Relaxed point defects in Sc2Ge2O7 (Fd-3m)

Each is one defect in a periodic cell, named by the atoms that it adds and removes. Nearby atoms may have rearranged, and its site needn't be the most stable one. Unless it was free, the lattice is the bulk crystal's, which may come from another functional.

One interstitial H atom (Ge16HO56Sc16, charge +1), loosely relaxed in r2SCAN:
89
Lattice="0 9.6072 0 -9.6072 0 0 0 0 9.6072" pbc="T T T"
Ge -2.414 2.401 -0.001
Sc -2.385 7.205 0.009
O -5.953 8.341 0.75
O -1.216 3.611 0.787
O -8.383 1.207 1.193
O -1.604 1.207 1.193
O -3.624 3.198 1.198
O -8.427 4.015 1.17
O -6.407 5.942 1.16
O -3.603 5.995 1.185
O -0.808 6.015 1.194
O -8.369 7.985 1.235
O -3.571 8.796 1.178
O -5.404 0.976 1.423
O -6.053 3.487 1.579
O -1.165 8.419 1.603
H -4.977 0.351 2.048
Ge -2.375 0 2.4
Sc -0.012 2.412 2.389
Ge -7.211 4.772 2.38
Sc -2.39 4.819 2.395
Sc -4.813 7.158 2.394
Ge 0.001 7.187 2.401
Ge -4.778 2.481 2.469
Sc -7.37 9.537 2.471
O -3.571 1.223 3.212
O -8.404 5.986 3.182
O -1.165 0.797 3.588
O -8.009 3.577 3.579
O -1.201 3.603 3.594
O -3.973 3.651 3.614
O -5.995 5.572 3.561
O -1.203 6.41 3.598
O -8.823 8.389 3.618
O -6.004 8.425 3.581
O -3.184 8.42 3.588
O -5.953 1.649 3.665
O -8.369 1.165 4.023
O -3.616 6.029 4.003
Sc -4.814 0.004 4.848
Ge 0.001 0 4.82
Ge -7.204 2.411 4.815
Sc -2.384 2.392 4.802
Ge -4.805 4.825 4.804
Sc -0.007 4.808 4.791
Sc -7.198 7.206 4.802
Ge -2.406 7.214 4.794
O -6.029 3.645 5.594
O -1.203 8.41 5.597
O -3.603 1.214 6.012
O -0.808 1.206 5.992
O -8.432 3.202 5.985
O -3.634 4.021 6.017
O -8.413 6.02 5.986
O -5.621 6.045 5.962
O -1.621 6.01 5.997
O -3.616 8.004 5.979
O -8.404 8.824 6.021
O -6.407 1.239 6.064
O -1.224 3.608 6.399
O -5.996 8.446 6.436
Ge -7.211 0.019 7.236
Sc -2.389 0.006 7.188
Sc -4.8 2.435 7.207
Ge -0.03 2.413 7.181
Sc -7.181 4.844 7.164
Ge -2.416 4.81 7.197
Ge -4.806 7.204 7.183
Sc -0.007 7.216 7.199
O -8.427 1.23 7.991
O -3.634 5.99 7.985
O -1.216 1.612 8.396
O -8.852 3.617 8.389
O -6.036 3.619 8.387
O -3.204 3.602 8.406
O -1.225 5.608 8.4
O -6.03 6.412 8.361
O -8.01 8.428 8.43
O -3.973 8.394 8.357
O -1.201 8.413 8.405
O -6.052 0.821 8.52
O -3.624 1.202 8.81
O -8.432 6.022 8.805
Sc -7.383 2.506 9.501
Ge -4.778 9.538 9.527
Sc -0.011 0.01 9.596
Sc -4.799 4.801 9.57
Ge -0.03 4.826 9.594
Ge -7.204 7.192 9.596

One interstitial H atom (Ge32HO112Sc32, charge -1), relaxed in r2SCAN:
177
Lattice="-9.6072 0 9.6072 0 9.6072 9.6072 -9.6072 9.6072 0" pbc="T T T"
O -1.613 1.196 1.198
O -3.607 3.19 1.198
O -6.409 5.997 1.197
O -8.413 8.001 1.197
Sc 0 2.407 2.409
Ge -7.2 4.808 2.42
Sc -2.396 4.803 2.409
Ge -9.602 7.21 2.42
Sc -4.809 7.188 2.403
Sc -7.222 9.601 2.403
O -3.607 1.196 3.192
O -8.353 6.057 3.214
O -4.004 3.597 3.599
O -1.193 3.61 3.612
O -5.961 5.615 3.593
O -8.795 8.449 3.593
O -5.997 8.414 3.595
O -10.813 10.406 3.599
O -3.569 5.99 4.016
O -8.421 10.842 4.016
Ge -7.201 2.419 4.81
Ge -4.783 4.804 4.805
Ge -11.991 7.209 4.81
Sc -7.182 7.228 4.811
Ge -9.606 9.627 4.805
Sc -12.003 12.014 4.805
Sc -9.532 4.879 4.873
O -5.961 3.592 5.616
O -10.818 8.449 5.616
O -6.41 1.196 5.998
O -3.569 4.014 5.991
O -5.571 6.005 6.006
O -1.594 6.027 6.028
O -13.215 8.001 5.998
O -3.599 8.005 6.003
O -8.405 8.839 6.007
O -13.208 10.809 5.993
O -10.396 10.841 5.991
O -6.405 10.812 6.003
O -8.383 12.816 6.028
O -8.353 3.213 6.059
O -11.198 6.057 6.059
O -8.337 6.074 6.074
O -6.002 8.408 6.415
O -10.782 13.236 6.415
Ge -9.602 2.419 7.21
Sc -4.809 2.402 7.19
Ge -11.991 4.808 7.211
Sc -7.184 4.808 7.228
Sc -9.602 7.226 7.228
Ge -4.794 7.21 7.211
Sc -12.008 9.601 7.19
Ge -7.2 9.616 7.211
Ge -9.599 12.02 7.211
Ge -11.998 14.418 7.211
Sc -7.196 14.411 7.215
Sc -9.607 16.821 7.215
O -8.413 1.196 8.002
O -13.215 5.997 8.003
O -3.599 6.002 8.006
O -8.409 10.811 8.006
O -5.998 3.594 8.415
O -10.818 5.614 8.45
O -6.002 6.414 8.41
O -13.623 8.397 8.399
O -10.817 8.413 8.415
O -7.997 8.408 8.41
O -4.009 8.406 8.408
O -1.21 8.406 8.408
O -15.62 10.394 8.398
O -6.004 10.401 8.408
O -10.817 11.22 8.38
O -12.797 13.2 8.38
O -8.813 13.209 8.429
O -6.004 13.2 8.408
O -10.808 15.204 8.429
O -8.796 3.592 8.45
O -8.405 6.005 8.84
O -13.227 10.791 8.784
O -3.603 10.807 8.807
O -8.407 15.61 8.816
Sc -7.222 2.401 9.603
Ge -9.607 4.804 9.628
Sc -12.009 7.188 9.602
Ge -7.2 7.21 9.617
Ge -14.425 9.593 9.594
Sc -9.609 9.611 9.613
Ge -4.806 9.604 9.606
Sc -0.011 9.604 9.605
Ge -12.033 11.984 9.573
Sc -7.227 12.02 9.639
Ge -2.404 12.006 9.604
Sc -14.407 14.408 9.613
Ge -9.6 14.417 9.631
Sc -4.806 14.399 9.605
Sc -11.997 16.79 9.639
Ge -7.21 16.808 9.608
O -10.813 3.597 10.408
O -15.62 8.397 10.395
O -6.004 8.406 10.403
O -10.827 13.19 10.381
O -11.245 10.719 10.721
O -13.298 12.771 10.72
O -8.42 4.014 10.842
O -13.208 5.991 10.811
O -10.396 5.99 10.843
O -6.405 6.001 10.813
O -8.409 8.005 10.813
O -13.226 8.782 10.792
O -3.603 8.805 10.809
O -18.026 10.809 10.811
O -15.235 10.791 10.792
O -8.448 10.823 10.824
O -5.605 10.807 10.809
O -8.418 13.626 10.838
O -13.194 15.569 10.824
O -10.391 15.599 10.838
O -10.817 8.379 11.222
O -15.638 13.2 11.222
O -6.007 13.21 11.217
O -10.807 18.01 11.217
Ge -9.599 7.209 12.021
Ge -12.033 9.571 11.986
Sc -7.227 9.637 12.021
Ge -2.404 9.602 12.008
Ge -14.446 11.984 11.986
Sc -9.814 12.004 12.007
Ge -4.808 12.006 12.008
Sc -12.013 14.201 12.007
Ge -16.808 14.418 12.021
Sc -14.38 16.79 12.021
H -11.785 12.231 12.235
O -8.383 6.027 12.818
O -13.299 10.718 12.773
O -10.781 6.413 13.238
O -12.797 8.379 13.202
O -8.813 8.428 13.211
O -6.004 8.406 13.201
O -10.827 10.379 13.192
O -15.638 11.22 13.202
O -6.008 11.215 13.212
O -17.604 13.236 13.237
O -13.638 13.19 13.192
O -15.589 15.204 13.211
O -12.802 18.01 13.212
O -7.933 13.279 13.28
O -10.737 16.086 13.281
O -10.641 13.378 13.377
O -8.419 10.837 13.628
O -13.18 15.599 13.628
Sc -12.01 12.006 14.208
Ge -11.997 7.209 14.42
Sc -14.405 9.612 14.409
Ge -9.6 9.629 14.419
Sc -4.806 9.604 14.401
Ge -16.808 12.02 14.42
Sc -19.203 14.421 14.423
Ge -14.388 14.417 14.419
Sc -16.803 16.821 14.412
O -10.807 8.427 15.206
O -15.59 13.21 15.205
O -8.407 8.814 15.611
O -13.194 10.823 15.571
O -10.391 10.836 15.6
O -13.182 13.627 15.601
O -18.004 15.62 15.622
O -15.203 15.611 15.611
O -15.617 18.008 16.016
O -10.742 13.276 16.084
Sc -11.998 9.637 16.792
Ge -7.21 9.607 16.809
Sc -14.38 12.02 16.792
Ge -14.41 16.808 16.809
O -10.807 11.215 18.012
O -12.802 13.21 18.012
O -15.617 16.015 18.009
O -17.61 18.008 18.009

One interstitial H atom (Ge32HO112Sc32, atomic moments summing to 0.7 μB), relaxed in r2SCAN:
177
Lattice="-9.6072 0 9.6072 0 9.6072 9.6072 -9.6072 9.6072 0" pbc="T T T"
Ge -7.203 7.202 0.004
O -1.611 1.209 1.193
O -3.613 3.195 1.2
O -6.408 5.995 1.199
O -8.398 7.981 1.209
Ge -2.399 0.001 2.401
Sc -2.403 4.804 2.405
Ge -9.603 7.202 2.403
Sc -4.794 7.196 2.404
Sc -7.173 9.574 2.434
O -3.597 1.202 3.196
O -8.408 5.995 3.199
O -4.008 3.601 3.602
O -1.195 3.596 3.595
O -6.004 5.59 3.603
O -8.806 8.394 3.615
O -5.979 8.38 3.628
O -10.8 10.399 3.596
O -3.601 6.002 4.01
O -8.399 10.8 4.027
Sc -2.399 2.401 4.802
Ge -4.803 4.801 4.804
Sc 0 4.8 4.802
Sc -7.203 7.195 4.813
Ge -2.4 7.205 4.804
Sc -14.409 9.605 4.805
Ge -9.604 9.605 4.806
Sc -4.795 9.604 4.812
Ge -7.203 12.005 4.806
O -6.005 3.601 5.599
O -10.81 8.408 5.597
O -6.411 1.202 6.01
O -8.407 3.194 5.994
O -3.603 4.009 6.004
O -11.218 6.007 6.001
O -8.408 6 6.008
O -5.597 6.002 6.006
O -1.608 6.004 6.004
O -13.212 8.001 6.003
O -3.601 7.998 6.006
O -8.408 8.809 6.013
O -13.211 10.81 6.003
O -10.404 10.809 6.002
O -6.408 10.809 6.013
O -8.408 12.805 6.002
O -6.004 8.405 6.419
O -10.809 13.21 6.408
Ge -7.206 0.001 7.208
Sc -4.806 2.401 7.208
Sc -7.202 4.803 7.205
Ge -2.403 4.804 7.204
Sc -9.608 7.21 7.203
Ge -4.803 7.205 7.208
Sc 0 7.207 7.208
Sc -12.01 9.611 7.204
Ge -7.205 9.607 7.21
Sc -2.402 9.603 7.205
Ge -9.608 12.01 7.203
Sc -4.809 12.01 7.203
Sc -7.21 14.411 7.204
O -8.414 1.208 7.996
O -13.213 6.007 7.997
O -3.603 6.004 7.999
O -8.408 10.81 7.999
O -8.83 3.642 8.367
O -6.012 3.596 8.413
O -10.815 5.612 8.4
O -6.005 6.409 8.407
O -13.618 8.408 8.404
O -10.809 8.411 8.406
O -7.998 8.41 8.413
O -4.008 8.406 8.407
O -1.194 8.414 8.413
O -15.618 10.399 8.414
O -6.009 10.4 8.413
O -10.81 11.217 8.404
O -12.806 13.21 8.405
O -8.816 13.211 8.404
O -6.01 13.21 8.406
O -10.809 15.207 8.405
O -8.408 6.015 8.814
O -13.212 10.809 8.81
O -3.613 10.809 8.814
O -8.408 15.613 8.81
Ge -9.614 4.827 9.6
Sc -4.805 4.801 9.607
Sc -12.011 7.21 9.606
Ge -7.203 7.206 9.61
Sc -2.398 7.207 9.607
Sc -19.202 9.616 9.618
Ge -14.408 9.605 9.611
Sc -9.607 9.609 9.607
Ge -4.804 9.605 9.61
Sc -16.819 11.997 9.62
Ge -12.011 12.01 9.606
Sc -7.207 12.008 9.608
Ge -2.424 12.016 9.601
Ge -9.608 14.412 9.606
Sc -4.809 14.412 9.606
H -9.48 2.274 9.735
O -10.847 3.641 10.385
O -15.599 8.394 10.408
O -5.999 8.4 10.405
O -10.81 13.211 10.398
O -8.414 4.013 10.8
O -13.207 6.001 10.806
O -10.401 6.015 10.807
O -6.411 5.999 10.807
O -8.4 8 10.814
O -13.201 8.809 10.806
O -3.597 8.812 10.807
O -15.187 10.8 10.815
O -11.215 10.81 10.806
O -8.405 10.805 10.809
O -5.598 10.802 10.814
O -13.212 12.805 10.806
O -8.408 13.616 10.806
O -13.21 15.612 10.805
O -10.404 15.613 10.807
O -17.938 10.733 10.883
O -10.801 8.41 11.216
O -15.619 13.201 11.217
O -6.009 13.202 11.216
O -10.8 18.019 11.217
Ge -7.206 4.801 12.008
Ge -9.604 7.206 12.011
Ge -12.005 9.607 12.009
Sc -7.203 9.604 12.011
Sc -19.203 11.997 12.001
Ge -14.408 12.005 12.011
Sc -9.607 12.008 12.007
Ge -4.805 12.006 12.011
Sc -12.01 14.411 12.005
Ge -7.206 14.406 12.009
Sc -14.409 16.81 12.01
O -8.408 5.999 12.803
O -13.201 10.809 12.806
O -10.807 6.409 13.209
O -12.796 8.405 13.21
O -8.81 8.4 13.215
O -6.002 8.403 13.212
O -10.801 10.4 13.205
O -15.6 11.208 13.222
O -5.999 11.211 13.215
O -17.604 13.201 13.203
O -13.617 13.211 13.208
O -10.809 13.21 13.204
O -7.998 13.202 13.205
O -15.613 15.203 13.208
O -10.81 16.019 13.208
O -12.801 18.014 13.208
O -8.401 10.802 13.616
O -13.212 15.613 13.614
Ge -9.605 9.605 14.41
Sc -12.011 12.01 14.406
Ge -7.203 12.006 14.409
Ge -14.412 14.411 14.409
Sc -9.608 14.412 14.405
Sc -16.812 16.81 14.412
Ge -12.01 16.814 14.409
O -10.807 8.406 15.206
O -15.614 13.211 15.204
O -8.408 8.812 15.617
O -13.207 10.809 15.615
O -10.4 10.809 15.601
O -13.213 13.619 15.608
O -18.016 15.612 15.61
O -15.207 15.613 15.61
O -10.815 13.215 16.004
O -15.613 18.014 16.02
Ge -9.614 12.016 16.791
Ge -12.014 14.415 16.807
Ge -14.412 16.814 16.811
O -10.847 11.231 17.975
O -12.817 13.215 18.007
O -15.614 16.019 18.011
O -17.604 18.019 18.021

One interstitial Na atom (Ge16NaO56Sc16, charge -1), loosely relaxed in r2SCAN:
89
Lattice="0 9.6072 0 -9.6072 0 0 0 0 9.6072" pbc="T T T"
Sc -0.007 9.603 0.009
O -1.204 3.611 0.764
O -5.995 8.403 0.763
O -8.429 1.179 1.16
O -5.597 1.187 1.171
O -1.623 1.196 1.194
O -3.575 3.204 1.169
O -8.42 4.01 1.173
O -6.401 6.032 1.168
O -3.588 6.016 1.183
O -0.785 6 1.201
O -8.408 7.983 1.196
O -3.606 8.821 1.199
O -5.996 3.61 1.561
O -1.198 8.408 1.582
Ge -4.691 2.307 2.286
Ge -7.298 4.916 2.284
Sc -7.208 0.034 2.44
Sc -9.571 2.403 2.44
Sc -2.385 4.806 2.39
Sc -4.796 7.223 2.387
Ge -0.013 7.223 2.395
Ge -2.383 9.593 2.395
O -3.578 1.186 3.19
O -8.42 6.027 3.191
O -1.201 0.777 3.603
O -6.008 1.542 3.602
O -8.064 3.598 3.602
Na -6.015 3.591 3.61
O -3.966 3.609 3.591
O -1.236 3.628 3.575
O -5.996 5.64 3.59
O -1.202 6.437 3.592
O -8.829 8.405 3.604
O -5.978 8.369 3.572
O -3.17 8.401 3.589
O -8.434 1.174 4.008
O -3.573 6.031 3.996
Sc -4.848 0.034 4.801
Sc -2.397 2.401 4.8
Sc -9.569 4.763 4.797
Sc -7.206 7.21 4.801
Ge -2.383 7.224 4.804
Ge -0.027 9.581 4.812
Ge -7.321 2.288 4.914
Ge -4.69 4.917 4.892
O -1.205 8.404 5.622
O -6.009 3.598 5.658
O -6.415 1.173 6.028
O -3.566 1.18 6.02
O -0.779 1.202 6
O -8.434 3.196 6.028
O -3.58 4.01 6.015
O -8.43 6.042 6.022
O -5.598 6.026 6.015
O -1.624 6.007 6.005
O -3.604 7.983 6.001
O -8.409 8.827 6.002
O -1.204 3.597 6.426
O -6.011 8.405 6.424
Sc -4.849 2.401 7.164
Ge -0.026 2.391 7.227
Sc -7.204 4.763 7.166
Ge -2.385 4.807 7.215
Ge -4.801 7.223 7.215
Sc -0.007 7.191 7.208
Ge -7.218 9.58 7.228
Sc -2.418 9.603 7.209
O -8.408 1.2 7.979
O -3.607 6.001 7.985
O -6.01 0.777 8.402
O -1.204 1.58 8.404
O -8.832 3.597 8.404
O -5.978 3.629 8.436
O -3.169 3.613 8.407
O -1.2 5.618 8.401
O -5.997 6.437 8.405
O -8.028 8.404 8.406
O -3.989 8.409 8.399
O -1.209 8.399 8.41
O -3.601 1.198 8.825
O -8.409 6.006 8.825
Sc -7.206 2.401 9.598
Ge -2.382 2.397 9.584
Sc -4.796 4.808 9.587
Ge -0.013 4.807 9.586
Ge -7.21 7.224 9.584
Sc -2.399 7.207 9.6
Ge -4.8 9.593 9.585

One interstitial Na atom (Ge16NaO56Sc16, atomic moments summing to 0.8 μB), loosely relaxed in r2SCAN:
89
Lattice="0 9.6072 0 -9.6072 0 0 0 0 9.6072" pbc="T T T"
Sc -0.005 9.604 0.007
O -1.203 3.609 0.769
O -5.997 8.404 0.768
O -8.412 1.195 1.181
O -5.593 1.184 1.175
O -1.615 1.2 1.196
O -3.578 3.199 1.172
O -8.423 4.013 1.176
O -6.406 6.029 1.171
O -3.595 6.011 1.19
O -0.788 6.002 1.199
O -8.405 7.991 1.198
O -3.604 8.818 1.198
O -6.003 3.603 1.559
O -1.197 8.409 1.583
Ge -4.696 2.309 2.29
Ge -7.296 4.911 2.289
Sc -7.209 0.011 2.424
Sc -9.595 2.399 2.424
Sc -2.378 4.814 2.384
Sc -4.791 7.231 2.383
Ge -0.013 7.222 2.392
Ge -2.385 9.593 2.392
O -3.582 1.184 3.187
O -8.422 6.024 3.187
O -1.201 0.779 3.602
O -6.009 1.548 3.603
O -8.059 3.597 3.603
Na -6.012 3.594 3.607
O -3.965 3.603 3.598
O -1.23 3.616 3.586
O -6.004 5.641 3.597
O -1.201 6.432 3.593
O -8.828 8.406 3.603
O -5.99 8.375 3.585
O -3.175 8.403 3.591
O -8.432 1.176 4.013
O -3.577 6.029 4.002
Sc -4.832 0.011 4.802
Sc -2.386 2.397 4.805
Sc -9.594 4.778 4.801
Sc -7.21 7.222 4.805
Ge -2.385 7.222 4.804
Ge -0.023 9.585 4.812
Ge -7.317 2.291 4.91
Ge -4.696 4.911 4.891
O -1.204 8.405 5.617
O -6.01 3.597 5.653
O -6.419 1.176 6.025
O -3.588 1.196 6.004
O -0.788 1.204 5.998
O -8.431 3.19 6.025
O -3.583 4.014 6.017
O -8.412 6.02 6.005
O -5.594 6.024 6.017
O -1.616 6.004 6.001
O -3.605 7.991 5.999
O -8.405 8.819 5.999
O -1.202 3.598 6.423
O -6.01 8.405 6.422
Sc -4.832 2.398 7.188
Ge -0.022 2.39 7.224
Sc -7.207 4.778 7.19
Ge -2.385 4.809 7.215
Ge -4.799 7.222 7.214
Sc -0.004 7.193 7.205
Ge -7.218 9.585 7.224
Sc -2.415 9.604 7.206
O -8.404 1.203 7.989
O -3.605 6.002 7.989
O -6.008 0.779 8.402
O -1.203 1.584 8.403
O -8.828 3.599 8.403
O -5.991 3.616 8.431
O -3.176 3.61 8.405
O -1.198 5.618 8.399
O -5.999 6.431 8.403
O -8.023 8.405 8.405
O -3.99 8.41 8.397
O -1.205 8.403 8.406
O -3.603 1.201 8.816
O -8.406 6.004 8.817
Sc -7.211 2.396 9.587
Ge -2.385 2.396 9.586
Sc -4.79 4.815 9.578
Ge -0.013 4.809 9.587
Ge -7.21 7.222 9.586
Sc -2.399 7.207 9.6
Ge -4.798 9.594 9.586

One interstitial Na atom (Ge32NaO112Sc32, charge +1), relaxed in r2SCAN:
177
Lattice="-9.6072 0 9.6072 0 9.6072 9.6072 -9.6072 9.6072 0" pbc="T T T"
O -1.621 1.188 1.189
O -3.616 3.182 1.188
O -6.403 6.009 1.188
O -8.402 8.008 1.188
Sc -0.004 2.408 2.409
Ge -7.165 4.846 2.408
Sc -2.396 4.8 2.409
Ge -9.565 7.247 2.408
Sc -4.811 7.193 2.382
Sc -7.218 9.6 2.382
O -3.613 1.191 3.184
O -8.378 6.033 3.222
O -4.006 3.597 3.594
O -1.191 3.613 3.614
O -5.966 5.617 3.601
O -8.794 8.445 3.601
O -5.997 8.415 3.588
O -10.814 10.405 3.594
O -3.565 5.988 4.019
O -8.423 10.847 4.019
Ge -7.163 2.407 4.848
Sc -2.396 2.408 4.8
Ge -4.775 4.804 4.803
Ge -12.004 7.248 4.848
Sc -7.167 7.244 4.832
Ge -2.388 7.203 4.82
Ge -9.607 9.636 4.803
Ge -7.208 12.023 4.82
Sc -9.541 4.869 4.871
O -5.964 3.6 5.619
O -10.811 8.446 5.619
O -6.402 1.187 6.012
O -8.376 3.222 6.035
O -3.563 4.019 5.985
O -11.19 6.035 6.036
O -8.363 6.048 6.049
O -5.579 6.001 6.002
O -1.58 6.045 6.045
O -13.224 8.009 6.012
O -3.598 8.002 6.015
O -8.41 8.831 6.002
O -13.209 10.808 5.978
O -10.392 10.849 5.984
O -6.409 10.813 6.015
O -8.366 12.831 6.046
O -6.01 8.401 6.411
O -10.77 13.248 6.42
Ge -9.565 2.406 7.248
Ge -12.005 4.846 7.248
Sc -7.168 4.83 7.244
Ge -2.389 4.818 7.202
Sc -9.581 7.243 7.243
Ge -4.81 7.202 7.204
Sc -12.03 9.601 7.195
Ge -7.209 9.601 7.204
Sc -2.447 9.565 7.206
Sc -14.417 11.988 7.195
Ge -9.593 12.022 7.202
Sc -4.846 11.965 7.205
O -8.402 1.186 8.01
O -13.225 6.009 8.01
O -3.598 6.013 8.003
O -8.398 10.813 8.003
O -8.794 3.599 8.448
O -5.998 3.587 8.415
O -10.812 5.617 8.447
O -6.01 6.41 8.402
O -13.641 8.388 8.392
O -10.825 8.413 8.415
O -8.001 8.401 8.403
O -4.015 8.407 8.409
O -1.22 8.402 8.404
O -15.63 10.377 8.392
O -6.004 10.396 8.408
O -10.809 11.212 8.365
O -12.806 13.209 8.365
O -6.01 13.192 8.404
O -8.825 13.185 8.461
O -10.833 15.194 8.461
O -13.241 10.776 8.73
O -8.411 6.001 8.832
O -3.607 10.804 8.803
O -8.43 15.588 8.844
Ge -12.039 11.979 9.51
Ge -9.608 4.803 9.637
Sc -12.031 7.193 9.601
Ge -7.209 7.202 9.602
Sc -2.442 7.197 9.566
Ge -14.435 9.583 9.586
Sc -9.682 9.635 9.639
Ge -4.797 9.614 9.618
Sc -0.036 9.615 9.618
Sc -16.826 11.987 9.601
Sc -7.214 11.969 9.566
Sc -14.382 14.335 9.64
Ge -9.639 14.379 9.642
Sc -4.796 14.375 9.618
Ge -7.218 16.8 9.589
O -10.816 3.594 10.405
O -15.63 8.388 10.379
O -6.005 8.406 10.398
O -10.856 13.162 10.44
O -11.335 10.659 10.659
O -13.36 12.682 10.658
O -8.426 4.018 10.849
O -13.21 5.977 10.81
O -10.393 5.985 10.849
O -6.409 6.012 10.814
O -8.398 8.001 10.814
O -13.241 8.729 10.78
O -3.607 8.801 10.808
O -18.041 10.807 10.809
O -15.29 10.777 10.781
O -8.422 10.825 10.827
O -5.61 10.804 10.808
O -13.192 15.596 10.828
O -8.422 13.637 10.873
O -10.381 15.596 10.873
O -10.807 8.367 11.214
O -15.651 13.211 11.214
O -6.01 13.213 11.216
O -10.805 18.007 11.216
Ge -7.209 4.818 12.024
Ge -9.593 7.202 12.024
Sc -4.845 7.202 11.968
Ge -12.038 9.511 11.98
Sc -7.209 9.565 11.967
Ge -14.507 11.98 11.981
Ge -4.812 12.007 12.008
Ge -12.011 19.206 12.008
Na -11.929 12.09 12.088
Sc -9.31 12.134 12.139
Sc -11.883 14.709 12.14
O -13.357 10.661 12.686
O -8.367 6.044 12.832
O -10.772 6.42 13.248
O -12.804 8.369 13.214
O -6.008 8.403 13.193
O -8.823 8.458 13.188
O -10.852 10.441 13.161
O -15.649 11.214 13.214
O -6.008 11.216 13.217
O -17.599 13.246 13.248
O -13.577 13.166 13.161
O -15.56 15.195 13.188
O -12.803 18.01 13.216
O -10.723 13.295 13.296
O -7.918 13.252 13.254
O -10.766 16.101 13.255
O -8.419 10.871 13.639
O -13.148 15.599 13.639
Sc -14.379 9.639 14.336
Ge -9.637 9.641 14.381
Sc -4.794 9.617 14.376
Sc -19.202 14.424 14.425
Ge -14.377 14.381 14.381
Sc -16.8 16.825 14.426
Sc -11.882 12.136 14.709
O -10.83 8.459 15.196
O -15.559 13.188 15.196
O -8.429 8.843 15.591
O -13.192 10.826 15.599
O -10.378 10.874 15.594
O -13.144 13.639 15.595
O -17.997 15.628 15.629
O -15.175 15.589 15.59
O -15.639 17.986 15.999
O -10.764 13.254 16.101
Ge -7.217 9.587 16.803
Sc -16.798 14.426 16.824
Sc -19.2 16.827 16.824
Ge -14.431 16.801 16.803
O -10.806 11.214 18.007
O -12.804 13.212 18.007
O -15.64 15.997 17.987
O -17.628 17.986 17.988
Ge -12.011 12.007 19.206

One interstitial F atom (FGe16O56Sc16, charge +3), loosely relaxed in r2SCAN:
89
Lattice="0 9.6072 0 -9.6072 0 0 0 0 9.6072" pbc="T T T"
Ge -4.848 0.004 0.007
O -1.149 3.489 0.69
O -6.078 8.453 0.777
F -8.54 1.109 1.119
O -1.701 1.074 1.059
O -8.281 4.048 1.117
O -5.657 1.228 1.238
O -3.558 3.174 1.192
O -0.806 5.917 1.194
O -3.598 5.997 1.205
O -6.331 6.084 1.165
O -8.42 7.972 1.189
O -3.677 8.781 1.203
O -5.933 3.666 1.616
O -1.25 8.318 1.551
Sc -0.502 2.27 2.238
Ge -7.093 4.941 2.313
Ge -4.774 2.408 2.407
Sc -4.77 7.233 2.389
Ge -0.018 7.155 2.367
Sc -7.22 9.461 2.386
Ge -2.434 9.528 2.356
Sc -2.461 4.855 2.471
O -8.136 2.639 2.713
O -8.429 5.911 3.142
O -3.547 1.196 3.16
O -1.128 0.707 3.469
O -7.842 3.607 3.63
O -3.992 3.621 3.598
O -1.201 3.585 3.579
O -6.005 5.624 3.623
O -1.204 6.398 3.605
O -8.812 8.362 3.574
O -6.006 8.414 3.587
O -3.209 8.397 3.6
O -5.886 1.64 3.707
O -3.598 6.003 3.999
O -8.236 1.093 4.062
Sc -4.748 0.031 4.741
Ge -4.797 4.804 4.806
Sc -0.101 4.858 4.835
Ge -2.415 7.209 4.798
Ge -0.02 9.567 4.775
Sc -2.424 2.467 4.877
Sc -7.142 7.213 4.879
Ge -7.064 2.315 4.96
O -1.202 8.39 5.578
O -5.979 3.616 5.658
O -0.793 1.228 5.89
O -8.4 3.144 5.93
O -3.602 1.211 5.992
O -3.575 4.011 5.982
O -8.41 5.987 5.989
O -5.58 6.002 5.997
O -1.61 5.998 5.987
O -3.607 7.999 6.001
O -8.397 8.832 5.969
O -6.327 1.153 6.101
O -1.19 3.615 6.397
O -6.047 8.359 6.428
Sc -0.045 7.17 7.149
Sc -4.784 2.387 7.235
Ge -0.009 2.371 7.155
Sc -7.182 4.843 7.232
Ge -2.408 4.807 7.2
Ge -4.806 7.205 7.207
Ge -7.217 9.571 7.229
Sc -2.497 9.556 7.181
O -8.454 1.158 7.984
O -3.598 6.007 7.998
O -1.254 1.559 8.315
O -1.255 8.356 8.344
O -8.804 3.578 8.355
O -6.002 3.59 8.429
O -3.213 3.606 8.38
O -1.193 5.585 8.381
O -6.023 6.406 8.38
O -8.073 8.365 8.374
O -4.049 8.423 8.396
O -6.084 0.79 8.469
O -3.68 1.206 8.78
O -8.386 5.962 8.826
Sc -0.093 9.534 9.435
Ge -2.449 2.371 9.521
Sc -7.138 2.425 9.584
Sc -4.757 4.796 9.595
Ge -0.01 4.773 9.561
Ge -7.216 7.213 9.572
Sc -2.408 7.153 9.593
